Relaxed structures: Ba4N2HBr

One point defect at a time was put into Ba4N2HBr: H vacancy; Ba vacancy (3-fold site); Ba vacancy (6-fold site). The perfect cell has 32 atoms. Its lattice was held, and the atoms relaxed.

Ba4N2HBr (R-3m), relaxed in HSE06:
{"group": "R-3m", "cell": {"a": 4.07, "c": 44.451}, "sites": [["Ba", "6c", 0, 0, 0.1099], ["Ba", "6c", 0, 0, 0.3771], ["Br", "3b", 0, 0, 0.5], ["H", "3a", 0, 0, 0], ["N", "6c", 0, 0, 0.2564]]}

Ba4N2HBr (R-3m), relaxed in PBEsol:
{"group": "R-3m", "cell": {"a": 4.017, "c": 43.902}, "sites": [["Ba", "6c", 0, 0, 0.1101], ["Ba", "6c", 0, 0, 0.3763], ["Br", "3b", 0, 0, 0.5], ["H", "3a", 0, 0, 0], ["N", "6c", 0, 0, 0.2566]]}

Ba4N2HBr (R-3m), relaxed in r2SCAN+D3(BJ)-ATM:
{"group": "R-3m", "cell": {"a": 4.058, "c": 44.212}, "sites": [["Ba", "6c", 0, 0, 0.11], ["Ba", "6c", 0, 0, 0.3764], ["Br", "3b", 0, 0, 0.5], ["H", "3a", 0, 0, 0], ["N", "6c", 0, 0, 0.2566]]}

A neutral H vacancy in Ba4N2HBr (R-3m), 32-atom cell, spin-polarized, relaxed in HSE06:
{"group": "R-3m", "cell": {"a": 8.139, "c": 44.451}, "sites": [["Ba", "6c", 0, 0, 0.1101], ["Ba", "6c", 0, 0, 0.3769], ["Ba", "18h", 0.0016, 0.5008, 0.1102], ["Ba", "18h", 0.003, 0.5015, 0.3779], ["Br", "3b", 0, 0, 0.5], ["Br", "9d", 0, 0.5, 0.5], ["H", "9e", 0, 0.5, 0], ["N", "6c", 0, 0, 0.2564], ["N", "18h", 0.0012, 0.5006, 0.2557]]}

A neutral H vacancy in Ba4N2HBr (R-3m), 32-atom cell, spin-polarized, relaxed in PBEsol:
{"group": "R-3m", "cell": {"a": 8.033, "c": 43.902}, "sites": [["Ba", "6c", 0, 0, 0.1105], ["Ba", "6c", 0, 0, 0.3759], ["Ba", "18h", 0.0014, 0.5007, 0.1103], ["Ba", "18h", 0.0019, 0.5009, 0.3772], ["Br", "3b", 0, 0, 0.5], ["Br", "9d", 0, 0.5, 0.5], ["H", "9e", 0, 0.5, 0], ["N", "6c", 0, 0, 0.2574], ["N", "18h", 0.0018, 0.5009, 0.2558]]}

A neutral H vacancy in Ba4N2HBr (R-3m), 32-atom cell, spin-polarized, relaxed in r2SCAN:
{"group": "R-3m", "cell": {"a": 8.152, "c": 44.448}, "sites": [["Ba", "6c", 0, 0, 0.1103], ["Ba", "6c", 0, 0, 0.3765], ["Ba", "18h", 0.0015, 0.5008, 0.1103], ["Ba", "18h", 0.0027, 0.5013, 0.3775], ["Br", "3b", 0, 0, 0.5], ["Br", "9d", 0, 0.5, 0.5], ["H", "9e", 0, 0.5, 0], ["N", "6c", 0, 0, 0.2567], ["N", "18h", 0.0014, 0.5007, 0.2558]]}

A neutral H vacancy in Ba4N2HBr (R-3m), 32-atom cell, spin-polarized, relaxed in r2SCAN+D3(BJ)-ATM:
{"group": "R-3m", "cell": {"a": 8.116, "c": 44.212}, "sites": [["Ba", "6c", 0, 0, 0.1103], ["Ba", "6c", 0, 0, 0.3762], ["Ba", "18h", 0.0013, 0.5007, 0.1103], ["Ba", "18h", 0.0023, 0.5011, 0.3771], ["Br", "3b", 0, 0, 0.5], ["Br", "9d", 0, 0.5, 0.5], ["H", "9e", 0, 0.5, 0], ["N", "6c", 0, 0, 0.2569], ["N", "18h", 0.0013, 0.5007, 0.2559]]}

A neutral Ba vacancy (3-fold site) in Ba4N2HBr (R-3m), 32-atom cell, spin-polarized, relaxed in HSE06:
{"group": "R3m", "cell": {"a": 8.139, "c": 44.451}, "sites": [["Ba", "3a", 0, 0, 0.1111], ["Ba", "3a", 0, 0, 0.3775], ["Ba", "3a", 0, 0, 0.6247], ["Ba", "9b", 0.0009, 0.5005, 0.6215], ["Ba", "9b", 0.0017, 0.5008, 0.8883], ["Ba", "9b", 0.1675, 0.3349, 0.4437], ["Ba", "9b", 0.1676, 0.3353, 0.7109], ["Br", "3a", 0, 0, 0.4999], ["Br", "9b", 0.0007, 0.5004, 0.5001], ["H", "3a", 0, 0, 0.998], ["H", "9b", 0.009, 0.5045, 0.9986], ["N", "3a", 0, 0, 0.2538], ["N", "3a", 0, 0, 0.7433], ["N", "9b", 0.0006, 0.5003, 0.7437], ["N", "9b", 0.0306, 0.5153, 0.2605]]}

A neutral Ba vacancy (3-fold site) in Ba4N2HBr (R-3m), 32-atom cell, spin-polarized, relaxed in PBEsol:
{"group": "R3m", "cell": {"a": 8.033, "c": 43.902}, "sites": [["Ba", "3a", 0, 0, 0.1256], ["Ba", "3a", 0, 0, 0.6116], ["Ba", "3a", 0, 0, 0.8764], ["Ba", "9b", 0.0055, 0.5027, 0.1209], ["Ba", "9b", 0.1676, 0.3353, 0.9439], ["Ba", "9b", 0.1677, 0.3354, 0.2097], ["Ba", "9b", 0.1681, 0.3363, 0.7222], ["Br", "3a", 0, 0, 0.9991], ["Br", "9b", 0.0013, 0.5007, 0.9998], ["H", "3a", 0, 0, 0.4989], ["H", "9b", 0.011, 0.5055, 0.5], ["N", "3a", 0, 0, 0.2427], ["N", "3a", 0, 0, 0.7538], ["N", "9b", 0.0009, 0.5004, 0.2436], ["N", "9b", 0.0305, 0.5152, 0.7606]]}

A neutral Ba vacancy (3-fold site) in Ba4N2HBr (R-3m), 32-atom cell, spin-polarized, relaxed in r2SCAN:
{"group": "R3m", "cell": {"a": 8.152, "c": 44.448}, "sites": [["Ba", "3a", 0, 0, 0.1229], ["Ba", "3a", 0, 0, 0.3887], ["Ba", "3a", 0, 0, 0.8749], ["Ba", "9b", 0.0019, 0.501, 0.3896], ["Ba", "9b", 0.0021, 0.5011, 0.1229], ["Ba", "9b", 0.167, 0.334, 0.945], ["Ba", "9b", 0.1673, 0.3346, 0.2117], ["Br", "3a", 0, 0, 0.0004], ["Br", "9b", 0.1676, 0.3352, 0.3331], ["H", "3a", 0, 0, 0.5019], ["H", "9b", 0.1714, 0.3428, 0.8346], ["N", "3a", 0, 0, 0.2462], ["N", "3a", 0, 0, 0.757], ["N", "9b", 0.167, 0.334, 0.0897], ["N", "9b", 0.1821, 0.3641, 0.5728]]}

A neutral Ba vacancy (3-fold site) in Ba4N2HBr (R-3m), 32-atom cell, spin-polarized, relaxed in r2SCAN+D3(BJ)-ATM:
{"group": "R3m", "cell": {"a": 8.116, "c": 44.212}, "sites": [["Ba", "3a", 0, 0, 0.1255], ["Ba", "3a", 0, 0, 0.6114], ["Ba", "3a", 0, 0, 0.8769], ["Ba", "9b", 0.0004, 0.5002, 0.3883], ["Ba", "9b", 0.0013, 0.5007, 0.1219], ["Ba", "9b", 0.1677, 0.3355, 0.9438], ["Ba", "9b", 0.1678, 0.3356, 0.2101], ["Br", "3a", 0, 0, 0.9995], ["Br", "9b", 0.0032, 0.5016, 0.0004], ["H", "3a", 0, 0, 0.4982], ["H", "9b", 0.0094, 0.5047, 0.4988], ["N", "3a", 0, 0, 0.2426], ["N", "3a", 0, 0, 0.7539], ["N", "9b", 0.0007, 0.5004, 0.2436], ["N", "9b", 0.0307, 0.5153, 0.7606]]}

A neutral Ba vacancy (6-fold site) in Ba4N2HBr (R-3m), 32-atom cell, spin-polarized, relaxed in HSE06:
{"group": "R3m", "cell": {"a": 8.139, "c": 44.451}, "sites": [["Ba", "3a", 0, 0, 0.3887], ["Ba", "3a", 0, 0, 0.6097], ["Ba", "3a", 0, 0, 0.8773], ["Ba", "9b", 0.0001, 0.5, 0.6098], ["Ba", "9b", 0.0022, 0.5011, 0.8766], ["Ba", "9b", 0.1676, 0.3352, 0.7244], ["Ba", "9b", 0.1689, 0.3377, 0.4576], ["Br", "3a", 0, 0, 0.001], ["Br", "9b", 0.1683, 0.3366, 0.3344], ["H", "3a", 0, 0, 0.4985], ["H", "9b", 0.0336, 0.5168, 0.5009], ["N", "3a", 0, 0, 0.2434], ["N", "3a", 0, 0, 0.7572], ["N", "9b", 0.0028, 0.5014, 0.2441], ["N", "9b", 0.181, 0.362, 0.0857]]}

A neutral Ba vacancy (6-fold site) in Ba4N2HBr (R-3m), 32-atom cell, spin-polarized, relaxed in PBEsol:
{"group": "R3m", "cell": {"a": 8.033, "c": 43.902}, "sites": [["Ba", "3a", 0, 0, 0.1096], ["Ba", "3a", 0, 0, 0.3767], ["Ba", "3a", 0, 0, 0.8875], ["Ba", "9b", 0.0024, 0.5012, 0.6235], ["Ba", "9b", 0.0038, 0.5019, 0.3754], ["Ba", "9b", 0.1671, 0.3342, 0.4437], ["Ba", "9b", 0.1705, 0.341, 0.2254], ["Br", "3a", 0, 0, 0.5006], ["Br", "9b", 0.1704, 0.3408, 0.8334], ["H", "3a", 0, 0, 0.9998], ["H", "9b", 0.0284, 0.5142, 0.0024], ["N", "3a", 0, 0, 0.2575], ["N", "3a", 0, 0, 0.7431], ["N", "9b", 0.0021, 0.501, 0.7439], ["N", "9b", 0.1813, 0.3625, 0.5861]]}

A neutral Ba vacancy (6-fold site) in Ba4N2HBr (R-3m), 32-atom cell, spin-polarized, relaxed in r2SCAN:
{"group": "R3m", "cell": {"a": 8.152, "c": 44.448}, "sites": [["Ba", "3a", 0, 0, 0.1115], ["Ba", "3a", 0, 0, 0.6229], ["Ba", "3a", 0, 0, 0.8902], ["Ba", "9b", 0.0002, 0.5001, 0.89], ["Ba", "9b", 0.0023, 0.5011, 0.109], ["Ba", "9b", 0.0035, 0.5017, 0.3755], ["Ba", "9b", 0.168, 0.3359, 0.9571], ["Br", "3a", 0, 0, 0.4991], ["Br", "9b", 0.0037, 0.5019, 0.499], ["H", "3a", 0, 0, 0.0014], ["H", "9b", 0.1825, 0.365, 0.3324], ["N", "3a", 0, 0, 0.2566], ["N", "3a", 0, 0, 0.7428], ["N", "9b", 0.0288, 0.5144, 0.7475], ["N", "9b", 0.168, 0.3359, 0.5893]]}

A neutral Ba vacancy (6-fold site) in Ba4N2HBr (R-3m), 32-atom cell, spin-polarized, relaxed in r2SCAN+D3(BJ)-ATM:
{"group": "R3m", "cell": {"a": 8.116, "c": 44.212}, "sites": [["Ba", "3a", 0, 0, 0.1098], ["Ba", "3a", 0, 0, 0.3769], ["Ba", "3a", 0, 0, 0.8885], ["Ba", "9b", 0.0028, 0.5014, 0.3759], ["Ba", "9b", 0.1668, 0.3336, 0.4434], ["Ba", "9b", 0.1679, 0.3357, 0.2244], ["Ba", "9b", 0.1683, 0.3367, 0.9581], ["Br", "3a", 0, 0, 0.5009], ["Br", "9b", 0.1686, 0.3372, 0.8344], ["H", "3a", 0, 0, 0.9988], ["H", "9b", 0.0301, 0.5151, 0.0008], ["N", "3a", 0, 0, 0.2573], ["N", "3a", 0, 0, 0.7434], ["N", "9b", 0.0026, 0.5013, 0.7438], ["N", "9b", 0.181, 0.362, 0.5861]]}
